Relaxed crystal structures

La2YCuO5 (P-6m2), relaxed in r2SCAN:
{"group": "P-6m2", "cell": {"a": 3.853, "c": 12.129}, "sites": [["La", "2g", 0, 0, 0.2682], ["Y", "1c", "1/3", "2/3", 0], ["Cu", "1f", "2/3", "1/3", 0.5], ["O", "1a", 0, 0, 0], ["O", "2h", "1/3", "2/3", 0.1823], ["O", "2i", "2/3", "1/3", 0.3521]]}

La2YCuO5 (P21/m), relaxed in r2SCAN:
{"group": "P2_1/m", "cell": {"a": 6.691, "b": 7.832, "c": 11.965, "beta": 99.02}, "sites": [["Y", "2a", 0, 0, 0], ["Y", "2e", 0.529, 0.25, 0.0115], ["La", "4f", 0.7728, 0.0124, 0.2621], ["La", "2e", 0.2776, 0.25, 0.2944], ["La", "2e", 0.2407, 0.75, 0.2553], ["Cu", "2d", 0.5, 0, 0.5], ["Cu", "2e", -0.0045, 0.25, 0.513], ["O", "4f", 0.6928, -0.0519, 0.0662], ["O", "2e", 0.173, 0.75, 0.0499], ["O", "4f", 0.0919, 0.0348, 0.1887], ["O", "2e", 0.5583, 0.25, 0.192], ["O", "4f", 0.4678, -0.0296, 0.3491], ["O", "2e", 0.9448, 0.25, 0.3622], ["O", "2e", 0.9445, 0.75, 0.335]]}

La2YCuO5 (Pmmm), relaxed in r2SCAN:
{"group": "Pmmm", "cell": {"a": 3.845, "b": 4.04, "c": 9.304}, "sites": [["Y", "1a", 0, 0, 0], ["La", "2t", 0.5, 0.5, 0.2673], ["Cu", "1c", 0, 0, 0.5], ["O", "1d", 0.5, 0, 0.5], ["O", "2s", 0.5, 0, 0.1494], ["O", "2r", 0, 0.5, 0.1451]]}

La2YCuO5 (P21/m), relaxed in r2SCAN:
{"group": "P2_1/m", "cell": {"a": 12.612, "b": 3.943, "c": 8.06, "beta": 133.52}, "sites": [["Cu", "2e", 0.1682, 0.75, 0.0316], ["Y", "2e", 0.3654, 0.25, -0.0397], ["La", "2e", 0.6196, 0.75, 0.4855], ["La", "2e", 0.0708, 0.75, 0.3948], ["O", "2e", 0.8766, 0.25, 0.2364], ["O", "2e", 0.2038, 0.75, 0.2889], ["O", "2e", 0.4592, 0.25, 0.3193], ["O", "2e", 0.7925, 0.75, 0.425], ["O", "2e", 0.4714, 0.75, 0.0761]]}

La2YCuO5 (C2/m), relaxed in r2SCAN:
{"group": "C2/m", "cell": {"a": 17.658, "b": 3.669, "c": 13.954, "beta": 137.66}, "sites": [["Y", "2a", 0, 0, 0], ["Y", "2c", 0, 0, 0.5], ["La", "4i", 0.5249, 0, 0.7567], ["La", "4i", 0.7762, 0, 0.6422], ["Cu", "4i", 0.2462, 0, 0.8162], ["O", "4i", 0.8915, 0, 0.2601], ["O", "4i", 0.3735, 0, -0.1353], ["O", "4i", 0.9988, 0, 0.8394], ["O", "4i", 0.419, 0, 0.4999], ["O", "4i", 0.3294, 0, 0.6036]]}

La2YCuO5 (P21/m), relaxed in r2SCAN:
{"group": "P2_1/m", "cell": {"a": 12.026, "b": 3.717, "c": 8.62, "beta": 131.39}, "sites": [["Cu", "2e", 0.1464, 0.75, 0.0782], ["La", "2e", 0.3508, 0.25, -0.0216], ["La", "2e", 0.6291, 0.75, 0.4868], ["Y", "2e", 0.0272, 0.75, 0.3615], ["O", "2e", 0.8635, 0.25, 0.1408], ["O", "2e", 0.1902, 0.75, 0.3245], ["O", "2e", 0.4584, 0.25, 0.3341], ["O", "2e", 0.8689, 0.75, 0.4294], ["O", "2e", 0.5095, 0.75, 0.1296]]}

La2YCuO5 (P21/m), relaxed in r2SCAN:
{"group": "P2_1/m", "cell": {"a": 9.379, "b": 3.712, "c": 8.653, "beta": 103.79}, "sites": [["Cu", "2e", 0.1517, 0.75, 0.0048], ["Y", "2e", 0.0018, 0.75, 0.3342], ["La", "2e", 0.3737, 0.25, 0.835], ["La", "2e", 0.3504, 0.25, 0.3442], ["O", "2e", 0.1561, 0.75, 0.7951], ["O", "2e", 0.1868, 0.75, 0.2191], ["O", "2e", 0.1137, 0.25, 0.464], ["O", "2e", 0.4692, 0.25, 0.1151], ["O", "2e", 0.477, 0.25, 0.6189]]}

La2YCuO5 (P31m), relaxed in r2SCAN:
{"group": "P31m", "cell": {"a": 6.661, "c": 24.259}, "sites": [["La", "1a", 0, 0, 0.012], ["La", "2b", "1/3", "2/3", 0.9976], ["La", "1a", 0, 0, 0.2792], ["La", "2b", "1/3", "2/3", 0.2662], ["La", "1a", 0, 0, 0.4987], ["La", "2b", "1/3", "2/3", 0.5044], ["La", "1a", 0, 0, 0.7421], ["La", "2b", "1/3", "2/3", 0.7305], ["Y", "3c", 0.3336, 0, 0.137], ["Y", "3c", 0.6675, 0, 0.8691], ["Cu", "3c", 0.6524, 0, 0.3865], ["Cu", "3c", 0.3196, 0, 0.6188], ["O", "1a", 0, 0, 0.1247], ["O", "2b", "1/3", "2/3", 0.1446], ["O", "1a", 0, 0, 0.857], ["O", "2b", "1/3", "2/3", 0.8764], ["O", "3c", 0.3519, 0, 0.0461], ["O", "3c", 0.3156, 0, 0.2277], ["O", "3c", 0.6847, 0, 0.9598], ["O", "3c", 0.6504, 0, 0.7782], ["O", "3c", 0.653, 0, 0.3125], ["O", "3c", 0.6601, 0, 0.4605], ["O", "3c", 0.3265, 0, 0.5449], ["O", "3c", 0.3208, 0, 0.6928]]}

La2YCuO5 (P21/m), relaxed in r2SCAN:
{"group": "P2_1/m", "cell": {"a": 12.67, "b": 3.871, "c": 6.617, "beta": 109.34}, "sites": [["Y", "2e", 0.1054, 0.75, 0.428], ["La", "2e", 0.6327, 0.75, 0.49], ["La", "2e", 0.6356, 0.25, 1.0142], ["Cu", "2e", 0.8805, 0.75, 0.0364], ["O", "2e", 0.1464, 0.25, 0.2542], ["O", "2e", 0.9166, 0.75, 0.3335], ["O", "2e", 0.7215, 0.25, 0.3881], ["O", "2e", 0.422, 0.75, 0.3533], ["O", "2e", 0.5733, 0.75, 0.1105]]}

La2YCuO5 (C2/m), relaxed in r2SCAN:
{"group": "C2/m", "cell": {"a": 17.398, "b": 3.758, "c": 9.788, "beta": 108.98}, "sites": [["Y", "4i", 0.4188, 0, 0.1734], ["La", "4i", 0.9015, 0, 0.834], ["La", "4i", 0.6593, 0, 0.52], ["Cu", "4i", 0.2365, 0, 0.825], ["O", "4i", 0.1333, 0, 0.6975], ["O", "4i", 0.3418, 0, 0.9338], ["O", "4i", 0.9555, 0, 0.0958], ["O", "4i", 0.804, 0, 0.5898], ["O", "4i", 0.4461, 0, 0.7042]]}

La2YCuO5 (P21/m), relaxed in r2SCAN:
{"group": "P2_1/m", "cell": {"a": 6.516, "b": 3.717, "c": 12.376, "beta": 102.28}, "sites": [["Y", "2e", 0.2754, 0.75, 0.0249], ["La", "2e", 0.4845, 0.25, 0.3139], ["La", "2e", 0.9754, 0.75, 0.2243], ["Cu", "2e", 0.1764, 0.25, 0.4959], ["O", "2e", 0.3436, 0.75, 0.2099], ["O", "2e", 0.0243, 0.25, 0.1031], ["O", "2e", 0.3451, 0.25, -0.0626], ["O", "2e", 0.1446, 0.25, 0.3481], ["O", "2e", 0.7361, 0.75, 0.3555]]}

La2YCuO5 (C2/m), relaxed in r2SCAN:
{"group": "C2/m", "cell": {"a": 17.277, "b": 3.874, "c": 14.011, "beta": 138.13}, "sites": [["Y", "4i", 0.3359, 0, 0.0059], ["La", "4i", 0.3401, 0, 0.3325], ["La", "4i", 0.109, 0, 0.389], ["Cu", "4i", 0.6125, 0, 0.1898], ["O", "4i", 0.5191, 0, 0.2072], ["O", "4i", 0.7259, 0, 0.2034], ["O", "4i", 0.2503, 0, 0.0728], ["O", "4i", 0.5114, 0, 0.4095], ["O", "4i", 0.2649, 0, 0.4346]]}

La2YCuO5 (P21/m), relaxed in r2SCAN:
{"group": "P2_1/m", "cell": {"a": 12.245, "b": 3.868, "c": 8.042, "beta": 130.79}, "sites": [["Cu", "2e", 0.1667, 0.75, 0.0339], ["La", "2e", 0.3517, 0.25, 0.9617], ["Y", "2e", 0.6087, 0.75, 0.4742], ["La", "2e", 0.0772, 0.75, 0.3896], ["O", "2e", 0.8801, 0.25, 0.2339], ["O", "2e", 0.2232, 0.75, 0.3013], ["O", "2e", 0.4702, 0.25, 0.3436], ["O", "2e", 0.7897, 0.75, 0.4407], ["O", "2e", 0.4856, 0.75, 0.1087]]}

La2YCuO5 (R3m), relaxed in r2SCAN:
{"group": "R3m", "cell": {"a": 3.832, "c": 34.97}, "sites": [["Cu", "3a", 0, 0, 0], ["O", "3a", 0, 0, 0.051], ["La", "3a", 0, 0, 0.4153], ["O", "3a", 0, 0, 0.7762], ["O", "3a", 0, 0, 0.4976], ["Y", "3a", 0, 0, 0.8374], ["O", "3a", 0, 0, 0.2203], ["La", "3a", 0, 0, 0.5876], ["O", "3a", 0, 0, 0.9483]]}

La2YCuO5 (Cm), relaxed in r2SCAN:
{"group": "Cm", "cell": {"a": 19.915, "b": 3.829, "c": 14.642, "beta": 127.14}, "sites": [["La", "2a", 0.982, 0, 0.959], ["La", "2a", 0.3194, 0, -0.0308], ["La", "2a", 0.655, 0, 0.9744], ["La", "2a", 0.2122, 0, 0.4765], ["La", "2a", 0.5507, 0, 0.4903], ["La", "2a", 0.8836, 0, 0.4876], ["Y", "2a", 0.2165, 0, 0.2362], ["Y", "2a", 0.5461, 0, 0.2323], ["Y", "2a", 0.8832, 0, 0.2352], ["Cu", "2a", 0.4315, 0, 0.72], ["Cu", "2a", 0.7647, 0, 0.7185], ["Cu", "2a", 0.0997, 0, 0.7275], ["O", "2a", 0.1019, 0, 0.2318], ["O", "2a", 0.4255, 0, 0.2073], ["O", "2a", 0.761, 0, 0.2102], ["O", "2a", 0.1308, 0, 0.0531], ["O", "2a", 0.4692, 0, 0.0497], ["O", "2a", 0.8009, 0, 0.0503], ["O", "2a", 0.3934, 0, 0.3829], ["O", "2a", 0.7307, 0, 0.383], ["O", "2a", 0.0534, 0, 0.3831], ["O", "2a", 0.3611, 0, 0.5656], ["O", "2a", 0.6965, 0, 0.563], ["O", "2a", 0.0316, 0, 0.5727], ["O", "2a", 0.5004, 0, 0.8724], ["O", "2a", 0.8315, 0, 0.8716], ["O", "2a", 0.1678, 0, 0.8802]]}

Sm2YCuO5 (P-6m2), relaxed in r2SCAN:
{"group": "P-6m2", "cell": {"a": 3.728, "c": 12.105}, "sites": [["Sm", "2g", 0, 0, 0.2692], ["Y", "1c", "1/3", "2/3", 0], ["Cu", "1f", "2/3", "1/3", 0.5], ["O", "1a", 0, 0, 0], ["O", "2h", "1/3", "2/3", 0.1841], ["O", "2i", "2/3", "1/3", 0.3514]]}

Sm2YCuO5 (P21/m), relaxed in r2SCAN:
{"group": "P2_1/m", "cell": {"a": 11.9, "b": 3.612, "c": 8.526, "beta": 132.84}, "sites": [["Cu", "2e", 0.1556, 0.75, 0.0877], ["Sm", "2e", 0.3522, 0.25, -0.0268], ["Sm", "2e", 0.6185, 0.75, 0.4782], ["Y", "2e", 0.0293, 0.75, 0.3606], ["O", "2e", 0.8546, 0.25, 0.1348], ["O", "2e", 0.2028, 0.75, 0.3406], ["O", "2e", 0.4489, 0.25, 0.3253], ["O", "2e", 0.8631, 0.75, 0.4189], ["O", "2e", 0.5093, 0.75, 0.1294]]}

La2YCuO5 (P-3m1), relaxed in r2SCAN:
{"group": "P-3m1", "cell": {"a": 3.853, "c": 24.258}, "sites": [["La", "1a", 0, 0, 0], ["La", "1b", 0, 0, 0.5], ["La", "2c", 0, 0, 0.232], ["Y", "2d", "1/3", "2/3", 0.3661], ["Cu", "2d", "1/3", "2/3", 0.8839], ["O", "2c", 0, 0, 0.3661], ["O", "2d", "1/3", "2/3", 0.2749], ["O", "2d", "1/3", "2/3", 0.4572], ["O", "2d", "1/3", "2/3", 0.81], ["O", "2d", "1/3", "2/3", 0.9579]]}
